Relaxed point defects in CsZn3CdGa3Al2Se9Te3 (P1)

Each is one defect in a periodic cell, named by the atoms that it adds and removes. Nearby atoms may have rearranged, and its site needn't be the most stable one. Unless it was free, the lattice is the bulk crystal's, which may come from another functional.

Al in place of one Te atom (Al7Cd3Cs3Ga9Se27Te8Zn9, charge +2, atomic moments summing to 0.6 μB), relaxed in r2SCAN+rVV10:
66
Lattice="-5.4308 4.8465 7.7664 6.2613 -3.6694 7.821 8.8824 12.1461 -7.8346" pbc="T T T"
Ga 7.885 9.025 -4.344
Zn 6.238 14.184 -2.617
Se 8.775 10.258 -2.42
Se 5.397 11.996 -1.789
Al 10.512 8.86 -1.567
Se 4.589 5.055 -1.463
Se 9.527 6.901 -0.668
Ga 3.477 12.403 -0.418
Cs 6.204 8.413 -0.143
Cd 2.69 5.557 0.302
Te 2.75 10.046 0.514
Te 11.665 9.959 0.567
Te 1.654 3.049 0.988
Te 7.809 11.638 1.061
Te 7.047 4.926 1.587
Te 4.431 13.669 1.704
Al 5.98 2.53 2.224
Ga 3.515 1.82 2.267
Ga 0.83 10.528 2.293
Ga 9.729 10.452 2.338
Se 3.652 6.902 2.354
Se 12.572 6.869 2.527
Se -0.066 8.329 2.703
Se 2.644 -0.264 2.904
Se 8.841 8.288 2.893
Al -0.016 3.553 2.972
Al 8.983 3.721 3.014
Al 6.121 12.078 3.011
Se 7.881 1.597 3.479
Ga 5.217 5.52 3.455
Se -0.917 1.48 3.581
Se 5.221 9.958 3.551
Zn 1.744 7.166 3.877
Zn 10.695 7.247 4.064
Se 4.446 3.255 4.181
Se 1.591 11.739 4.224
Se 10.57 11.76 4.218
Zn -1.683 8.612 4.446
Zn 0.948 0.263 4.646
Zn 7.156 8.845 4.583
Se 0.968 4.91 4.714
Se 9.822 4.95 4.846
Se 7.031 13.359 4.821
Zn 3.451 10.365 5.196
Se -2.845 6.627 5.264
Zn 6.241 1.839 5.382
Se 6.11 6.648 5.371
Se 5.408 -0.338 6.017
Al -0.976 5.347 6.012
Se 2.597 8.095 5.955
Al 7.874 5.266 6.217
Se 1.95 1.604 6.412
Se 8.094 10.125 6.418
Ga 0.382 7.907 6.982
Se 6.926 3.297 7.142
Se -1.91 3.508 7.125
Ga 3.512 0.133 7.43
Cs 3.449 4.756 7.642
Cs 9.677 13.193 7.635
Cd 0.004 1.968 8.165
Cd 6.173 10.512 8.177
Te 5.133 7.982 8.819
Te 4.544 1.474 9.478
Se 0.949 3.25 10.27
Ga 2.53 1.677 11.146
Zn -0.984 3.406 11.811

Al in place of one Te atom (Al7Cd3Cs3Ga9Se27Te8Zn9, charge +4, atomic moments summing to 0.5 μB), relaxed in r2SCAN+rVV10:
66
Lattice="-5.4308 4.8465 7.7664 6.2613 -3.6694 7.821 8.8824 12.1461 -7.8346" pbc="T T T"
Ga 7.803 9.104 -4.295
Zn 6.065 13.993 -2.842
Se 8.767 10.272 -2.392
Se 5.393 11.903 -1.861
Al 10.563 8.911 -1.57
Se 4.537 5.237 -1.389
Se 9.6 6.956 -0.697
Ga 3.435 12.357 -0.589
Ga 6.454 4.292 -0.534
Cs 6.2 8.428 -0.15
Cd 2.675 5.74 0.436
Te 2.809 10.069 0.515
Te 11.707 10.018 0.55
Te 1.738 3.105 0.999
Te 7.833 11.604 1.008
Te 7.237 5.202 1.746
Te 4.396 13.576 1.701
Ga 9.767 10.472 2.32
Ga 0.863 10.555 2.264
Se 12.601 6.948 2.475
Se 3.669 6.952 2.491
Ga 3.291 2.307 2.818
Se 8.892 8.326 2.847
Se -0.022 8.379 2.773
Al -0.02 3.64 2.922
Al 8.995 3.606 3.007
Al 6.228 12.063 3.014
Se 2.804 -0.022 3.18
Se -0.911 1.536 3.512
Se 8.044 1.493 3.487
Ga 5.266 5.504 3.459
Se 5.315 9.962 3.479
Zn 10.659 7.128 3.986
Zn 1.744 7.288 3.967
Se 1.675 11.768 4.193
Se 10.542 11.817 4.207
Se 4.562 3.36 4.408
Zn -1.715 8.863 4.421
Zn 7.21 8.811 4.56
Se 0.946 4.95 4.747
Zn 0.747 0.298 4.793
Se 9.849 4.908 4.816
Se 7.072 13.441 4.789
Zn 3.62 10.48 5.114
Zn 6.475 1.877 5.273
Se -2.818 6.7 5.305
Se 6.17 6.673 5.371
Al -1.162 5.145 5.708
Se 2.751 8.237 5.975
Se 5.564 -0.255 6.136
Al 7.923 5.276 6.208
Se 8.132 10.191 6.346
Se 2.024 1.635 6.367
Se -1.858 3.296 6.984
Se 6.929 3.334 7.14
Ga 3.595 0.18 7.443
Cs 9.624 13.259 7.577
Cs 3.459 4.876 7.715
Cd 6.216 10.509 8.147
Cd 0.242 1.819 8.238
Te 5.186 8.001 8.799
Al -2.336 3.018 9.374
Te 4.585 1.601 9.47
Se 1.014 3.3 10.273
Ga 2.586 1.728 11.17
Zn -0.746 3.458 11.982

Al in place of one Te atom (Al7Cd3Cs3Ga9Se27Te8Zn9, charge -2, atomic moments summing to 0.6 μB), loosely relaxed in r2SCAN+rVV10:
66
Lattice="-5.4308 4.8465 7.7664 6.2613 -3.6694 7.821 8.8824 12.1461 -7.8346" pbc="T T T"
Ga 7.914 9.042 -4.336
Zn 6.188 14.121 -2.69
Se 8.82 10.299 -2.43
Se 5.364 11.908 -1.834
Se 4.581 5.189 -1.505
Al 10.599 8.993 -1.509
Se 9.647 6.975 -0.676
Ga 3.474 12.317 -0.415
Cs 6.21 8.428 -0.215
Cd 2.689 5.552 0.308
Te 2.724 9.966 0.486
Te 11.748 10.236 0.549
Te 1.645 3.121 1.131
Te 7.841 11.648 1.07
Te 7.19 5.161 1.649
Te 4.442 13.664 1.678
Ga 9.831 10.531 2.348
Ga 3.573 1.968 2.363
Se 3.584 6.833 2.448
Ga 0.737 10.202 2.399
Se 12.596 6.876 2.493
Se -0.395 7.761 2.673
Se 2.634 -0.162 2.914
Se 8.898 8.361 2.86
Al 8.921 3.57 2.957
Al 6.17 12.119 3.008
Al -0.037 3.702 3.088
Ga 5.215 5.358 3.384
Se 8.067 1.447 3.504
Se 5.281 9.995 3.539
Se -0.895 1.521 3.58
Zn 1.588 6.997 3.953
Zn 10.671 7.173 4.011
Se 4.431 3.24 4.237
Se 1.625 11.792 4.2
Se 10.582 11.815 4.22
Zn -1.852 8.58 4.537
Zn 7.187 8.794 4.565
Zn 0.97 0.351 4.65
Se 9.797 4.901 4.75
Se 7.048 13.429 4.813
Se 0.942 4.849 4.999
Zn 6.322 1.836 5.136
Zn 3.501 10.489 5.146
Se 6.122 6.6 5.3
Se -2.914 6.59 5.505
Se 2.605 8.26 5.831
Se 5.413 -0.237 6.015
Al -1.094 5.242 6.238
Al 7.879 5.223 6.167
Se 1.917 1.651 6.438
Se 8.116 10.082 6.418
Se 6.932 3.242 7.047
Se -2.055 3.274 7.123
Ga 0.771 8.658 7.323
Ga 3.792 0.665 7.622
Cs 3.485 4.702 7.649
Cs 9.679 13.283 7.635
Cd 0.025 2.016 8.213
Cd 6.191 10.417 8.196
Te 0.085 6.347 8.359
Te 5.159 7.888 8.815
Al 4.704 1.669 9.763
Se 0.873 3.25 10.349
Ga 2.686 1.809 11.131
Zn -1.012 3.539 11.85

Al in place of one Cs atom (Al7Cd3Cs2Ga9Se27Te9Zn9, charge +2), loosely relaxed in r2SCAN+rVV10:
66
Lattice="-5.4308 4.8465 7.7664 6.2613 -3.6694 7.821 8.8824 12.1461 -7.8346" pbc="T T T"
Ga 7.862 9.011 -4.393
Zn 6.171 14.005 -2.652
Se 8.769 10.256 -2.454
Se 5.347 11.874 -1.8
Al 10.549 8.902 -1.584
Se 4.603 5.267 -1.333
Se 9.587 6.973 -0.647
Ga 3.456 12.369 -0.404
Ga 6.241 3.884 -0.341
Cs 6.194 8.423 -0.14
Cd 2.644 5.696 0.37
Te 2.738 10.034 0.558
Te 11.65 10.039 0.572
Te 1.67 3.121 1.017
Te 7.824 11.63 1.053
Te 4.437 13.688 1.694
Te 7.207 5.166 1.78
Ga 3.613 1.885 2.198
Ga 0.792 10.52 2.316
Ga 9.726 10.484 2.389
Se 12.533 6.846 2.497
Se 3.647 6.939 2.459
Al -0.127 3.583 2.841
Se 2.719 -0.193 2.922
Se -0.038 8.336 2.902
Se 8.855 8.328 2.893
Al 6.13 12.103 3
Al 8.933 3.579 3.082
Se -0.944 1.496 3.52
Ga 5.284 5.593 3.47
Se 8.028 1.46 3.618
Se 5.269 9.989 3.55
Zn 10.636 7.139 4.043
Zn 1.888 7.526 4.024
Se 4.485 3.227 4.169
Se 1.608 11.759 4.225
Se 10.587 11.747 4.26
Zn 0.871 0.152 4.458
Zn -1.736 8.82 4.585
Zn 7.177 8.827 4.611
Se 0.866 4.944 4.699
Se 7.058 13.401 4.804
Se 9.79 4.907 4.873
Al 2.403 3.232 5.23
Zn 3.536 10.48 5.186
Zn 6.502 1.819 5.413
Se -2.725 6.607 5.35
Se 6.095 6.679 5.436
Se 5.444 -0.284 6.062
Se 2.751 8.287 6.093
Al -1.072 5.222 6.323
Al 7.857 5.272 6.252
Se 8.092 10.123 6.447
Se 1.745 1.444 6.54
Se -2.059 3.262 7.094
Se 6.832 3.35 7.205
Ga 3.665 0.17 7.541
Cs 9.654 13.211 7.639
Cd 6.12 10.365 8.203
Te 0.232 6.298 8.347
Cd -0.211 2.072 8.496
Te 5.056 7.849 8.842
Te 4.516 1.667 9.511
Se 1.021 3.29 10.388
Ga 2.556 1.696 11.29
Zn -0.94 3.447 11.867

Al in place of one Cs atom (Al7Cd3Cs2Ga9Se27Te9Zn9, charge +1, atomic moments summing to 0.4 μB), relaxed in r2SCAN+rVV10:
66
Lattice="-5.4308 4.8465 7.7664 6.2613 -3.6694 7.821 8.8824 12.1461 -7.8346" pbc="T T T"
Ga 7.873 9.019 -4.379
Zn 6.162 14.037 -2.649
Se 8.763 10.248 -2.441
Se 5.345 11.886 -1.799
Al 10.543 8.907 -1.569
Se 4.627 5.259 -1.328
Se 9.584 6.97 -0.644
Ga 3.458 12.378 -0.399
Ga 6.259 3.858 -0.337
Cs 6.197 8.429 -0.129
Cd 2.665 5.703 0.371
Te 2.734 10.047 0.565
Te 11.661 10.029 0.577
Te 1.702 3.132 0.982
Te 7.82 11.644 1.063
Te 4.439 13.693 1.698
Te 7.207 5.175 1.777
Ga 3.653 1.939 2.22
Ga 0.778 10.514 2.325
Ga 9.734 10.494 2.384
Se 12.537 6.846 2.504
Se 3.657 6.924 2.479
Se 2.714 -0.151 2.94
Al 0.002 3.558 2.93
Se -0.045 8.337 2.903
Se 8.855 8.34 2.901
Al 6.139 12.115 3.011
Al 8.926 3.585 3.077
Se -0.972 1.486 3.529
Ga 5.263 5.522 3.485
Se 8.03 1.472 3.638
Se 5.273 10.001 3.553
Zn 10.635 7.145 4.048
Zn 1.847 7.432 4.035
Se 4.505 3.225 4.195
Se 1.615 11.763 4.22
Se 10.575 11.766 4.256
Zn 0.868 0.193 4.528
Zn -1.741 8.817 4.594
Zn 7.166 8.81 4.619
Al 2.167 2.95 4.781
Se 0.848 5.029 4.751
Se 7.051 13.414 4.816
Se 9.796 4.91 4.872
Zn 3.532 10.475 5.188
Zn 6.46 1.844 5.407
Se -2.762 6.626 5.362
Se 6.1 6.666 5.428
Se 5.443 -0.282 6.071
Se 2.754 8.292 6.065
Al -1.062 5.257 6.298
Al 7.86 5.273 6.255
Se 8.086 10.123 6.45
Se 1.759 1.434 6.577
Se -2.05 3.289 7.093
Se 6.852 3.355 7.215
Ga 3.654 0.187 7.547
Cs 9.667 13.232 7.646
Cd 6.117 10.372 8.209
Te 0.24 6.286 8.345
Cd -0.165 2.083 8.444
Te 5.055 7.857 8.836
Te 4.567 1.609 9.537
Se 1.01 3.284 10.395
Ga 2.584 1.709 11.271
Zn -0.951 3.473 11.868

Al in place of one Cd atom (Al7Cd2Cs3Ga9Se27Te9Zn9, charge +1), loosely relaxed in r2SCAN+rVV10:
66
Lattice="-5.4308 4.8465 7.7664 6.2613 -3.6694 7.821 8.8824 12.1461 -7.8346" pbc="T T T"
Ga 7.892 9.039 -4.368
Zn 6.224 14.053 -2.677
Se 8.789 10.285 -2.457
Se 5.366 11.891 -1.819
Al 10.539 8.906 -1.599
Se 4.444 5.249 -1.228
Se 9.579 6.938 -0.71
Ga 3.48 12.37 -0.42
Ga 6.211 3.835 -0.339
Cs 6.215 8.456 -0.179
Al 2.714 5.575 0.422
Te 2.732 10.024 0.542
Te 11.668 9.992 0.549
Te 7.827 11.625 1.045
Te 1.706 3.239 1.079
Te 7.221 5.196 1.694
Te 4.445 13.668 1.69
Ga 0.796 10.528 2.323
Ga 9.746 10.47 2.345
Ga 3.613 1.982 2.406
Se 3.553 6.736 2.365
Se 12.58 6.879 2.497
Se 2.659 -0.146 2.882
Se 8.86 8.311 2.882
Se -0.121 8.384 2.886
Al 8.928 3.608 3.016
Al -0.055 3.652 3.023
Al 6.147 12.07 2.991
Ga 5.259 5.314 3.405
Se -0.895 1.509 3.508
Se 8.007 1.497 3.549
Se 5.271 9.93 3.523
Zn 1.631 7.149 3.996
Zn 10.668 7.169 4.022
Se 10.587 11.737 4.223
Se 1.622 11.757 4.22
Se 4.427 3.238 4.307
Zn 0.962 0.3 4.611
Zn -1.849 8.802 4.578
Zn 7.169 8.764 4.599
Se 0.855 4.925 4.832
Se 9.825 4.908 4.815
Se 7.042 13.399 4.78
Zn 3.526 10.414 5.143
Zn 6.296 1.821 5.234
Se 6.101 6.533 5.355
Se -2.85 6.629 5.352
Se 2.612 8.245 5.944
Se 5.405 -0.311 6.043
Al 7.922 5.22 6.232
Al -1.101 5.25 6.209
Se 1.911 1.613 6.431
Se 8.106 10.098 6.404
Se -2.047 3.282 7.084
Se 7.148 3.133 7.194
Ga 3.512 0.181 7.438
Cs 9.714 13.271 7.636
Cs 3.524 4.747 7.679
Cd -0.022 1.976 8.192
Cd 6.183 10.494 8.161
Te 0.062 6.346 8.348
Te 5.137 7.981 8.814
Te 4.498 1.525 9.521
Se 0.935 3.226 10.298
Ga 2.517 1.716 11.242
Zn -0.995 3.49 11.812

Al in place of one Zn atom (Al7Cd3Cs3Ga9Se27Te9Zn8, charge +1), relaxed in r2SCAN+rVV10:
66
Lattice="-5.4308 4.8465 7.7664 6.2613 -3.6694 7.821 8.8824 12.1461 -7.8346" pbc="T T T"
Ga 7.908 9.007 -4.368
Al 6.188 14.08 -2.656
Se 8.786 10.256 -2.442
Se 5.358 11.959 -1.851
Al 10.543 8.879 -1.582
Se 4.591 5.246 -1.355
Se 9.58 6.928 -0.684
Ga 6.22 3.835 -0.367
Ga 3.443 12.387 -0.381
Cs 6.19 8.368 -0.13
Cd 2.652 5.626 0.389
Te 2.758 10.02 0.518
Te 11.694 10.001 0.544
Te 1.606 3.114 1.076
Te 7.82 11.591 1.052
Te 7.198 5.149 1.725
Te 4.469 13.686 1.688
Ga 9.757 10.415 2.305
Ga 0.826 10.489 2.327
Ga 3.542 1.985 2.388
Se 3.631 6.861 2.485
Se 12.597 6.861 2.504
Se 2.645 -0.179 2.897
Se -0.069 8.334 2.856
Se 8.862 8.291 2.888
Al 8.924 3.592 3.033
Al -0.04 3.655 3.015
Al 6.152 12.079 3.006
Ga 5.222 5.363 3.434
Se 5.271 9.961 3.527
Se -0.958 1.516 3.594
Se 8.036 1.469 3.554
Zn 10.66 7.104 3.991
Zn 1.723 7.179 4.01
Se 1.642 11.743 4.221
Se 10.622 11.717 4.206
Se 4.386 3.244 4.258
Zn 0.973 0.243 4.634
Zn -1.766 8.815 4.563
Zn 7.148 8.769 4.595
Se 0.859 4.927 4.822
Se 9.826 4.898 4.842
Se 7.048 13.401 4.793
Zn 6.289 1.901 5.19
Zn 3.528 10.386 5.172
Se -2.844 6.639 5.355
Se 6.107 6.606 5.359
Se 5.417 -0.27 6.027
Se 2.676 8.212 6.001
Al 7.869 5.241 6.209
Al -1.077 5.281 6.19
Se 1.906 1.61 6.418
Se 8.106 10.114 6.397
Se -2.04 3.253 7.058
Se 6.905 3.281 7.106
Ga 3.535 0.202 7.426
Cs 9.689 13.243 7.617
Cs 3.517 4.779 7.653
Cd 0.018 1.915 8.214
Cd 6.178 10.469 8.168
Te 0.03 6.334 8.353
Te 5.161 7.965 8.847
Te 4.514 1.538 9.516
Se 0.924 3.201 10.309
Ga 2.567 1.756 11.242
Zn -1.003 3.501 11.839
